Relaxed structures from a DFT study of these cases:
- (cyclopentadienyl)tris(dimethylamido)hafnium adsorbed on a full inhibitor layer of butyl(dimethylamino)dimethylsilane (bound by SiMe2(nBu)(NMe2) → SiC8H20N* + ½ H2; 2.0 per nm²) on bare W(110)
- the reaction HfCp(NMe2)3 → C11H22HfN3* + H* (by C-H scission; HfCp(NMe2)3 = (cyclopentadienyl)tris(dimethylamido)hafnium) at a full inhibitor layer of butyl(dimethylamino)dimethylsilane (bound by SiMe2(nBu)(NMe2) → SiC8H20N* + ½ H2; 2.0 per nm²) on bare W(110)
- the reaction HfCp(NMe2)3 → Hf(C5H5)(NMe2)2* + NMe2* (HfCp(NMe2)3 = (cyclopentadienyl)tris(dimethylamido)hafnium) at a full inhibitor layer of butyl(dimethylamino)dimethylsilane (bound by SiMe2(nBu)(NMe2) → SiC8H20N* + ½ H2; 2.0 per nm²) on bare W(110)
- the reaction [C8H20NSi]* + HfCp(NMe2)3 → NMe2* + [C8H20NSi]Hf(C5H5)(NMe2)2* (HfCp(NMe2)3 = (cyclopentadienyl)tris(dimethylamido)hafnium) at a full inhibitor layer of butyl(dimethylamino)dimethylsilane (bound by SiMe2(nBu)(NMe2) → SiC8H20N* + ½ H2; 2.0 per nm²) on bare W(110)
- (cyclopentadienyl)tris(dimethylamido)hafnium adsorbed on a full inhibitor layer of butyl(dimethylamino)dimethylsilane (bound by SiMe2(nBu)(NMe2) → SiC8H20N* + ½ H2; 2.0 per nm²), less one molecule per cell, on bare W(110)
- the reaction HfCp(NMe2)3 → C11H22HfN3* + H* (by C-H scission; HfCp(NMe2)3 = (cyclopentadienyl)tris(dimethylamido)hafnium) at a full inhibitor layer of butyl(dimethylamino)dimethylsilane (bound by SiMe2(nBu)(NMe2) → SiC8H20N* + ½ H2; 2.0 per nm²), less one molecule per cell, on bare W(110)
- the reaction HfCp(NMe2)3 → Hf(C5H5)(NMe2)2* + NMe2* (HfCp(NMe2)3 = (cyclopentadienyl)tris(dimethylamido)hafnium) at a full inhibitor layer of butyl(dimethylamino)dimethylsilane (bound by SiMe2(nBu)(NMe2) → SiC8H20N* + ½ H2; 2.0 per nm²), less one molecule per cell, on bare W(110)
- the reaction [C8H20NSi]* + HfCp(NMe2)3 → NMe2* + [C8H20NSi]Hf(C5H5)(NMe2)2* (HfCp(NMe2)3 = (cyclopentadienyl)tris(dimethylamido)hafnium) at a full inhibitor layer of butyl(dimethylamino)dimethylsilane (bound by SiMe2(nBu)(NMe2) → SiC8H20N* + ½ H2; 2.0 per nm²), less one molecule per cell, on bare W(110)

They can include metastable forms and reference structures, such as a clean host or a free molecule. Learned potentials proposed many of the starting structures, and made any amorphous part.

A slab (C27H63HfN5Si2W84), relaxed in r2SCAN+rVV10 with the first 42 atoms held:
182
Lattice="12.9382 0 0 -5.9863 11.47 0 0 0 30" pbc="T T F"
W 3.862 0.273 6
W 11.586 0.819 6
W 6.373 1.365 6
W 1.159 1.912 6
W 8.883 2.458 6
W 3.669 3.004 6
W -1.545 3.55 6
W 6.179 4.096 6
W 0.965 4.643 6
W 8.69 5.189 6
W 3.476 5.735 6
W -1.738 6.281 6
W 5.986 6.827 6
W 0.772 7.374 6
W 8.497 7.92 6
W 3.283 8.466 6
W -1.931 9.012 6
W 5.793 9.558 6
W 0.579 10.104 6
W -4.635 10.651 6
W 3.09 11.197 6
W 0 0 8.235
W 7.724 0.546 8.235
W 2.51 1.092 8.235
W 10.235 1.639 8.235
W 5.021 2.185 8.235
W -0.193 2.731 8.235
W 7.531 3.277 8.235
W 2.317 3.823 8.235
W 10.042 4.37 8.235
W 4.828 4.916 8.235
W -0.386 5.462 8.235
W 7.338 6.008 8.235
W 2.124 6.554 8.235
W -3.09 7.101 8.235
W 4.635 7.647 8.235
W -0.579 8.193 8.235
W 7.145 8.739 8.235
W 1.931 9.285 8.235
W -3.283 9.832 8.235
W 4.441 10.378 8.235
W -0.772 10.924 8.235
W -4.633 10.649 10.448
W 3.867 0.274 10.466
W 11.593 0.824 10.489
W 6.375 1.356 10.468
W 1.156 1.908 10.483
W 8.885 2.459 10.46
W 3.679 3.021 10.492
W -1.554 3.537 10.476
W 6.17 4.087 10.479
W 0.957 4.635 10.468
W 8.697 5.195 10.468
W 3.48 5.74 10.493
W -1.723 6.281 10.47
W 5.975 6.814 10.484
W 0.768 7.371 10.476
W 8.497 7.922 10.462
W 3.277 8.466 10.46
W -1.917 9.001 10.478
W 5.787 9.561 10.47
W 0.573 10.08 10.472
W 3.099 11.21 10.472
W 7.752 0.564 12.593
W 2.529 1.125 12.605
W 7.509 3.288 12.605
W 10.032 4.376 12.612
W -0.397 5.422 12.612
W 7.329 5.973 12.593
W 2.092 6.548 12.597
W 7.15 8.745 12.625
W 1.928 9.261 12.609
W -3.28 9.854 12.574
W 4.473 10.343 12.606
W 12.907 0.035 12.717
W 10.209 1.617 12.723
W 5.08 2.189 12.713
W -0.152 2.731 12.682
W 2.324 3.832 12.676
W -3.132 7.122 12.656
W 4.683 7.63 12.689
W -0.811 10.934 12.707
W 4.767 4.889 12.839
W -0.629 8.186 12.772
H 0.949 10.68 13.662
C -3.826 8.518 14.365
H 2.446 0.198 14.468
C 4.682 0.757 14.531
N 4.787 6.433 14.485
H -3.519 9.602 14.569
C -0.013 1.232 14.654
H -0.215 2.359 14.712
H 6.901 6.2 14.81
H 8.076 8.482 14.784
H 2.705 6.418 14.876
C 3.321 0.606 15.029
H 8.048 1.453 14.974
N 10.116 1.564 15.12
H 4.592 9.884 15.139
H 0.942 1.204 15.188
H 9.293 3.496 15.15
H -0.632 5.88 15.202
N -0.927 7.989 15.185
C 5.995 6.602 15.304
H 2.843 11.356 15.289
H 11.04 3.448 15.448
H 1.338 4.659 15.386
C 3.651 6.592 15.404
C 8.85 0.946 15.532
Hf 3.932 2.959 15.497
H 9.991 5.414 15.46
H 0.819 6.873 15.457
H 6.179 7.656 15.539
H 0.797 9.156 15.477
H 6.998 3.376 15.554
H 6.245 9.859 15.608
H -0.715 10.061 15.587
C 5.45 0.967 15.728
H 6.506 1.147 15.748
C 10.096 2.942 15.653
C -0.24 6.783 15.684
Si -2.683 7.86 15.7
Si 11.547 0.658 15.757
H 3.627 7.606 15.82
C -0.234 9.124 15.841
C 5.275 10.274 15.916
H 3.693 5.86 16.22
H 5.89 6.028 16.226
C -3.13 6.141 16.245
C 3.295 0.708 16.428
C 1.301 4.361 16.436
H 8.733 6.132 16.449
H 8.667 1.089 16.607
C 6.747 3.645 16.585
H 0.318 3.885 16.6
H 9.899 2.95 16.733
N 5.336 3.925 16.711
H 2.798 9.498 16.742
N 2.388 3.477 16.755
H 7.355 4.524 16.848
H -0.361 6.682 16.773
C 4.628 0.934 16.861
H -0.218 9.001 16.933
H -4.805 9.795 16.911
H 2.421 0.62 17.056
H 1.332 5.261 17.071
H -2.609 5.844 17.159
H -2.377 9.861 17.176
H 7.076 2.83 17.256
H 5.142 8.606 17.265
C -2.882 8.897 17.263
C 4.875 9.671 17.272
C 11.841 1.236 17.526
H -0.855 2.296 17.595
C 3.393 9.771 17.622
H 8.021 8.213 17.654
C -4.339 9.147 17.665
H -0.252 0.679 17.944
H 4.952 1.072 17.884
H 3.129 10.807 17.855
C 5.09 4.495 18.019
C 2.249 3.03 18.127
H 4.057 4.818 18.123
H -2.361 8.351 18.06
H 5.464 10.113 18.081
H 10.981 1.041 18.176
H 5.74 5.369 18.199
H 1.363 2.393 18.263
H 3.124 2.477 18.469
H 3.217 7.82 18.546
H 5.309 3.782 18.833
H 2.126 3.888 18.806
C 3.018 8.868 18.789
H 1.96 8.958 19.045
C -4.49 9.799 19.041
H -3.902 10.725 19.064
H 7.404 10.093 19.184
H 3.6 9.115 19.68
H -3.01 8.643 20.146
H 8.301 7.962 20.179
C -4.07 8.897 20.194
H -4.247 9.379 21.157

A slab (C27H63HfN5Si2W84), relaxed in r2SCAN+rVV10 with the first 42 atoms held:
182
Lattice="12.9382 0 0 -5.9863 11.47 0 0 0 30" pbc="T T F"
W 3.862 0.273 6
W 11.586 0.819 6
W 6.373 1.365 6
W 1.159 1.912 6
W 8.883 2.458 6
W 3.669 3.004 6
W -1.545 3.55 6
W 6.179 4.096 6
W 0.965 4.643 6
W 8.69 5.189 6
W 3.476 5.735 6
W -1.738 6.281 6
W 5.986 6.827 6
W 0.772 7.374 6
W 8.497 7.92 6
W 3.283 8.466 6
W -1.931 9.012 6
W 5.793 9.558 6
W 0.579 10.104 6
W -4.635 10.651 6
W 3.09 11.197 6
W 0 0 8.235
W 7.724 0.546 8.235
W 2.51 1.092 8.235
W 10.235 1.639 8.235
W 5.021 2.185 8.235
W -0.193 2.731 8.235
W 7.531 3.277 8.235
W 2.317 3.823 8.235
W 10.042 4.37 8.235
W 4.828 4.916 8.235
W -0.386 5.462 8.235
W 7.338 6.008 8.235
W 2.124 6.554 8.235
W -3.09 7.101 8.235
W 4.635 7.647 8.235
W -0.579 8.193 8.235
W 7.145 8.739 8.235
W 1.931 9.285 8.235
W -3.283 9.832 8.235
W 4.441 10.378 8.235
W -0.772 10.924 8.235
W 3.85 0.258 10.485
W 11.587 0.824 10.477
W 6.379 1.376 10.476
W 1.151 1.898 10.483
W 8.875 2.456 10.468
W 3.665 2.999 10.458
W -1.551 3.555 10.464
W 6.187 4.104 10.487
W 0.959 4.629 10.473
W 8.687 5.188 10.483
W 3.475 5.734 10.467
W -1.724 6.294 10.466
W 5.987 6.835 10.464
W 0.781 7.373 10.467
W 8.498 7.923 10.483
W 3.284 8.471 10.468
W -1.93 9.009 10.485
W 5.806 9.568 10.476
W 0.572 10.095 10.479
W -4.638 10.651 10.468
W 3.088 11.2 10.46
W 7.711 0.569 12.634
W 2.533 1.079 12.624
W 10.187 1.654 12.602
W 5.005 2.187 12.621
W 2.327 3.81 12.633
W 10.071 4.376 12.591
W 4.788 4.913 12.609
W -0.353 5.432 12.612
W 2.152 6.543 12.603
W -3.117 7.104 12.644
W 4.639 7.652 12.624
W 7.108 8.732 12.611
W 1.96 9.293 12.625
W 4.429 10.417 12.624
W -0.765 10.9 12.639
W 12.899 0.013 12.731
W -0.167 2.704 12.678
W 7.491 3.305 12.744
W 7.342 6.009 12.718
W -0.511 8.174 12.721
W -3.248 9.802 12.718
N 7.343 4.698 14.484
C -3.254 8.609 14.637
C 0.215 1.205 14.671
H -0.006 2.324 14.701
H -3.206 7.464 14.684
H 5.209 4.546 14.794
H 9.427 4.828 14.895
H 1.272 1.218 14.997
H 0.178 5.941 15.099
N -0.422 7.967 15.124
H -0.625 11.183 15.055
H -4.193 8.773 15.181
H 9.508 1.542 15.349
H 11.137 3.232 15.284
C 6.159 4.647 15.348
H -1.567 6.186 15.345
H 1.662 7.723 15.315
H 1.132 9.415 15.257
H 4.783 10.28 15.332
C 8.463 4.835 15.418
H 6.535 8.766 15.435
C -0.579 6.575 15.592
H 4.43 7.238 15.63
C 0.886 8.421 15.643
H 4.599 2.076 15.687
Si -1.782 9.011 15.701
H 2.982 0.249 15.751
C -1.108 10.744 15.948
H 6.2 3.765 16
H 6.092 5.551 15.965
H 8.406 5.787 15.973
H 8.45 4.013 16.144
Si 12.274 0.572 16.21
C 5.393 10.397 16.241
C 9.615 1.482 16.444
C -1.599 3.165 16.364
C 6.287 9.165 16.43
C 3.817 0.238 16.463
H -0.542 3.38 16.519
H 3.569 8.388 16.641
C 4.304 1.667 16.662
H -0.414 6.511 16.679
C 4.305 7.581 16.663
H 0.885 8.449 16.746
H -0.297 10.653 16.683
H 9.331 0.478 16.753
N 11.008 1.799 16.874
H 8.913 2.204 16.871
H 10.725 3.921 16.865
H 7.24 9.423 16.905
H 3.464 2.286 17.001
H 4.667 10.44 17.059
H 6.382 1.381 17.212
H 3.879 6.753 17.237
C 5.627 8.055 17.249
H 6.327 7.214 17.319
H -4.586 11.334 17.308
H -2.561 11.336 17.417
H -2.575 7.413 17.46
C -2.209 8.443 17.459
C 0.607 0.557 17.587
C 5.46 1.779 17.647
H 1.076 1.534 17.726
H 5.644 2.819 17.921
H -3.016 9.066 17.859
H -1.367 8.509 18.156
H 7.688 4.287 18.277
H -0.696 4.655 18.298
H 5.473 8.401 18.281
H 0.982 4.104 18.358
H 0.206 0.221 18.546
H 5.257 1.221 18.569
H 7.869 2.6 18.75
H 9.427 5.909 18.871
H 4.818 10.523 18.926
C 8.11 3.622 19.044
C 0.084 4.289 18.965
Hf 10.854 2.274 19.11
H 8.423 0.276 19.216
N 9.541 3.825 19.18
C 9.79 5.188 19.616
N -0.329 3.089 19.692
H 0.316 5.101 19.666
C 4.576 11.281 19.652
C 9.306 0.448 19.815
H -2.089 5.374 19.782
H 7.581 3.833 19.987
H 1.644 2.466 20.097
C 11.438 0.314 20.634
C 0.721 2.736 20.628
H 9.259 5.401 20.556
H 12.467 0.019 20.764
C 9.412 1.345 20.904
H 0.435 1.896 21.255
H 8.63 1.991 21.271
H 0.958 3.585 21.282
C 10.735 1.275 21.399
H 11.135 1.86 22.213

A slab (C27H63HfN5Si2W84), relaxed in r2SCAN+rVV10 with the first 42 atoms held:
182
Lattice="12.9382 0 0 -5.9863 11.47 0 0 0 30" pbc="T T F"
W 3.862 0.273 6
W 11.586 0.819 6
W 6.373 1.365 6
W 1.159 1.912 6
W 8.883 2.458 6
W 3.669 3.004 6
W -1.545 3.55 6
W 6.179 4.096 6
W 0.965 4.643 6
W 8.69 5.189 6
W 3.476 5.735 6
W -1.738 6.281 6
W 5.986 6.827 6
W 0.772 7.374 6
W 8.497 7.92 6
W 3.283 8.466 6
W -1.931 9.012 6
W 5.793 9.558 6
W 0.579 10.104 6
W -4.635 10.651 6
W 3.09 11.197 6
W 0 0 8.235
W 7.724 0.546 8.235
W 2.51 1.092 8.235
W 10.235 1.639 8.235
W 5.021 2.185 8.235
W -0.193 2.731 8.235
W 7.531 3.277 8.235
W 2.317 3.823 8.235
W 10.042 4.37 8.235
W 4.828 4.916 8.235
W -0.386 5.462 8.235
W 7.338 6.008 8.235
W 2.124 6.554 8.235
W -3.09 7.101 8.235
W 4.635 7.647 8.235
W -0.579 8.193 8.235
W 7.145 8.739 8.235
W 1.931 9.285 8.235
W -3.283 9.832 8.235
W 4.441 10.378 8.235
W -0.772 10.924 8.235
W 3.86 0.257 10.474
W 11.587 0.825 10.475
W 6.382 1.379 10.476
W 1.156 1.901 10.473
W 8.877 2.45 10.473
W 3.664 2.993 10.465
W -1.556 3.557 10.455
W 6.188 4.101 10.487
W 0.96 4.638 10.47
W 8.685 5.184 10.483
W 3.474 5.735 10.465
W -1.723 6.296 10.466
W 5.986 6.83 10.463
W 0.779 7.378 10.468
W 8.496 7.92 10.482
W 3.283 8.473 10.47
W -1.932 9.009 10.487
W 5.803 9.561 10.472
W 0.573 10.097 10.484
W -4.632 10.661 10.476
W 3.088 11.201 10.467
W 7.714 0.571 12.638
W 10.206 1.639 12.621
W 4.985 2.189 12.619
W -0.165 2.721 12.646
W 2.337 3.849 12.627
W 10.071 4.369 12.584
W 4.793 4.916 12.612
W -0.349 5.439 12.613
W 2.152 6.554 12.611
W -3.117 7.092 12.64
W 4.637 7.652 12.627
W 7.109 8.718 12.612
W 1.959 9.295 12.632
W 4.433 10.41 12.632
W -0.781 10.914 12.628
W 2.492 1.09 12.665
W 7.348 5.993 12.721
W -0.511 8.182 12.731
W -3.252 9.786 12.72
W 6.93 11.454 12.689
W 7.49 3.298 12.754
C 0.679 1.225 14.413
H 0.36 2.334 14.538
N 7.328 4.681 14.5
H 1.799 1.336 14.65
C -3.277 8.549 14.626
H -3.198 7.406 14.668
H 5.194 4.501 14.779
H 9.409 4.784 14.936
H 0.231 6.003 15.127
N -0.439 8.006 15.147
H -4.231 8.68 15.15
H -0.463 10.989 15.166
H 11.334 3.06 15.252
C 6.127 4.679 15.344
H -1.523 6.183 15.35
H 1.057 9.513 15.317
C 8.439 4.794 15.448
H 1.649 7.846 15.37
H 6.482 8.751 15.379
H -2.131 11.375 15.36
C -0.553 6.607 15.613
H 4.967 10.598 15.588
H 10.401 1.62 15.678
H 4.231 7.487 15.692
C 0.841 8.509 15.693
Si -1.839 8.997 15.719
C -1.327 10.797 15.829
H 6.027 5.63 15.881
Si 0.06 0.506 16.031
H 8.382 5.732 16.025
C 10.999 2.436 16.094
H 0.507 3.45 16.134
H 6.162 3.853 16.07
H 8.406 3.95 16.154
C 5.797 10.574 16.304
C 6.394 9.165 16.395
H 4.263 1.839 16.491
H -3.87 10.827 16.531
H 8.944 0.07 16.6
H 5.991 1.704 16.586
H 3.599 8.871 16.562
H 10.347 3.079 16.709
H -0.404 6.545 16.702
C 4.169 7.947 16.685
H 0.821 8.528 16.795
H 7.404 9.197 16.813
N -0.792 1.927 16.895
C 1.535 0.095 17.087
C 5.071 1.451 17.124
C 0.146 3.071 17.097
C 5.558 8.21 17.247
C -1.03 11.401 17.204
H 2.2 0.938 17.28
H 3.591 7.276 17.327
H 6.1 7.262 17.34
H 5.373 10.8 17.296
H 8.049 2.409 17.543
H -2.63 7.387 17.464
C -2.245 8.41 17.475
C 8.898 0.354 17.645
H -0.368 3.884 17.614
H -0.106 10.985 17.628
H 1.001 2.759 17.693
H -3.026 9.045 17.902
H -1.828 11.138 17.909
H -4.744 11.104 18.033
C 8.42 1.592 18.144
H 9.629 4.282 18.124
H -1.389 8.45 18.156
H 5.487 8.614 18.268
H 5.195 3.204 18.415
C 5.026 2.126 18.487
Hf 10.835 1.574 18.746
H 3.666 10.022 18.698
C 3.27 11.025 18.752
H -2.182 5.407 18.88
H 4.049 1.975 18.958
C 10.12 4.53 19.067
H 5.778 1.709 19.16
C 8.481 1.556 19.556
N 10.901 3.421 19.592
H 0.445 2.184 19.707
H 1.263 0.623 19.849
H 9.335 4.839 19.774
C 9.011 0.3 19.932
N 12.081 0.526 19.938
C 0.406 1.209 20.2
H 8.194 2.353 20.224
H 6.914 10.079 20.231
H 5.16 10.177 20.425
C 6.092 10.709 20.599
H -0.8 4.594 20.843
C -1.527 3.772 20.904
H 3.213 11.442 20.944
H 0.542 1.382 21.276
H -1.044 2.923 21.383
H 10.598 4.109 21.562
H 6.231 10.821 21.684

A slab (C16H40N2Si2W84), relaxed in r2SCAN+rVV10 with the first 42 atoms held:
144
Lattice="12.9382 0 0 -5.9863 11.47 0 0 0 27.5" pbc="T T F"
W 3.862 0.273 6
W 11.586 0.819 6
W 6.373 1.365 6
W 1.159 1.912 6
W 8.883 2.458 6
W 3.669 3.004 6
W -1.545 3.55 6
W 6.179 4.096 6
W 0.965 4.643 6
W 8.69 5.189 6
W 3.476 5.735 6
W -1.738 6.281 6
W 5.986 6.827 6
W 0.772 7.374 6
W 8.497 7.92 6
W 3.283 8.466 6
W -1.931 9.012 6
W 5.793 9.558 6
W 0.579 10.104 6
W -4.635 10.651 6
W 3.09 11.197 6
W 0 0 8.235
W 7.724 0.546 8.235
W 2.51 1.092 8.235
W 10.235 1.639 8.235
W 5.021 2.185 8.235
W -0.193 2.731 8.235
W 7.531 3.277 8.235
W 2.317 3.823 8.235
W 10.042 4.37 8.235
W 4.828 4.916 8.235
W -0.386 5.462 8.235
W 7.338 6.008 8.235
W 2.124 6.554 8.235
W -3.09 7.101 8.235
W 4.635 7.647 8.235
W -0.579 8.193 8.235
W 7.145 8.739 8.235
W 1.931 9.285 8.235
W -3.283 9.832 8.235
W 4.441 10.378 8.235
W -0.772 10.924 8.235
W 3.864 0.261 10.47
W 11.586 0.833 10.477
W 6.373 1.367 10.468
W 1.158 1.905 10.479
W 8.882 2.46 10.473
W 3.668 2.995 10.477
W -1.553 3.56 10.458
W 6.182 4.095 10.474
W 0.96 4.635 10.472
W 8.694 5.196 10.476
W 3.477 5.733 10.467
W -1.728 6.293 10.48
W 5.984 6.824 10.467
W 0.775 7.374 10.465
W 8.502 7.929 10.483
W 3.283 8.468 10.468
W -1.934 9.01 10.488
W 5.797 9.562 10.473
W 0.573 10.092 10.48
W -4.634 10.666 10.47
W 3.09 11.201 10.467
W 7.718 0.554 12.617
W 10.218 1.643 12.637
W 5.001 2.195 12.632
W 7.521 3.29 12.636
W 2.359 3.857 12.633
W 10.037 4.379 12.623
W 4.84 4.918 12.645
W -0.365 5.427 12.622
W 7.318 6.007 12.641
W 2.158 6.533 12.598
W 4.634 7.644 12.642
W 7.107 8.742 12.612
W 1.956 9.293 12.623
W 4.435 10.408 12.626
W -0.782 10.922 12.641
W 2.497 1.091 12.664
W -0.167 2.727 12.655
W -3.135 7.102 12.669
W -0.511 8.174 12.717
W -3.259 9.797 12.704
W 6.93 11.461 12.679
C 0.695 1.214 14.379
H 0.413 2.318 14.56
C -3.224 8.6 14.624
H 1.809 1.257 14.651
H -3.193 7.46 14.718
H -0.472 11.05 14.866
H 0.205 6.02 15.095
N -0.402 8.048 15.087
H -4.161 8.792 15.154
H 6.751 8.856 15.226
H 1.13 9.526 15.218
H 4.498 7.484 15.271
H 1.691 7.84 15.275
H 3.912 0.023 15.42
H 10.111 2.393 15.379
H -1.537 6.26 15.367
H 5.017 10.489 15.483
C -0.548 6.659 15.587
C 0.903 8.526 15.601
Si -1.771 9.079 15.686
C -1.214 10.871 15.686
H -0.869 3.853 15.864
Si -0.1 0.609 16.045
H 6.535 1.511 15.965
C 5.823 10.515 16.228
H 9.971 0.864 16.268
C 10.366 1.878 16.327
C 4.392 7.8 16.319
H 3.769 8.697 16.325
C 6.542 9.172 16.265
H 4.938 2 16.472
N 11.793 1.879 16.58
C -0.641 3.229 16.742
H -0.366 6.612 16.668
H 0.908 8.554 16.7
C 5.817 1.426 16.79
H 3.853 7.001 16.834
H 7.511 9.264 16.767
H -3.927 11.165 16.79
H 0.443 3.229 16.88
H 6.346 7.134 16.904
C 5.753 8.053 16.944
C -0.567 11.433 16.957
H 9.835 2.408 17.129
C 1.382 0.458 17.183
H 1.952 1.388 17.246
H 5.332 10.682 17.2
H 0.315 10.848 17.24
C -2.124 8.604 17.47
H -1.093 3.704 17.621
H -2.549 7.602 17.551
H -1.276 11.34 17.789
H 6.678 3.075 17.907
H -2.856 9.303 17.887
H 5.63 8.303 18.005
C 6.403 2.03 18.057
H -1.238 8.656 18.108
H 1.089 0.163 18.194
H 7.3 1.489 18.371
H 5.687 1.987 18.882
